Relaxed point defects in ThPI (R-3m)

Each is one defect in a periodic cell, named by the atoms that it adds and removes. Nearby atoms may have rearranged, and its site needn't be the most stable one. Unless it was free, the lattice is the bulk crystal's, which may come from another functional.

Te in place of one I atom (I15P16TeTh16, charge +1), loosely relaxed in r2SCAN+rVV10:
48
Lattice="-9.3427 -8.091 0 9.3427 -8.091 0 2.3357 -6.7425 10.892" pbc="T T T"
I 4.529 -13.473 1.618
I -0.033 -13.442 1.613
I -7.073 -9.423 1.621
I 2.404 -9.406 1.611
I 7.014 -9.418 1.565
I 0.151 -5.388 1.601
I 4.708 -5.343 1.629
Te -2.332 -8.648 2.057
Th 7.006 -12.17 3.497
Th -0.082 -16.181 3.701
Th 2.336 -12.117 3.686
Th -2.334 -12.044 3.701
Th 4.748 -8.087 3.699
Th 2.329 -4.026 3.689
Th -4.949 -8.114 3.765
Th 0.273 -8.107 3.763
P -2.344 -6.964 4.068
P 4.729 -10.813 4.322
P 9.281 -10.816 4.329
P -2.336 -14.741 4.394
P -4.7 -10.782 4.404
P 0.031 -10.775 4.4
P 2.167 -14.772 4.455
P 2.503 -6.677 4.455
P 7.007 -12.4 6.295
P -0.045 -16.249 6.53
P 4.598 -16.175 6.543
P -7.031 -12.14 6.526
P -2.334 -12.1 6.514
P 2.365 -12.148 6.52
P 4.718 -8.156 6.526
P 0.075 -8.079 6.543
Th -0.066 -18.969 7.143
Th 4.743 -10.877 7.139
Th 7.009 -14.993 7.189
Th -2.333 -14.828 7.201
Th -4.701 -10.797 7.22
Th 0.036 -10.796 7.212
Th 2.261 -14.842 7.264
Th 2.416 -6.748 7.26
I 4.735 -13.524 9.242
I 9.276 -13.521 9.24
I -2.341 -17.643 9.257
I 7.006 -17.56 9.286
I 2.256 -17.547 9.316
I -4.649 -13.475 9.281
I -0.025 -13.463 9.28
I 2.396 -9.484 9.262
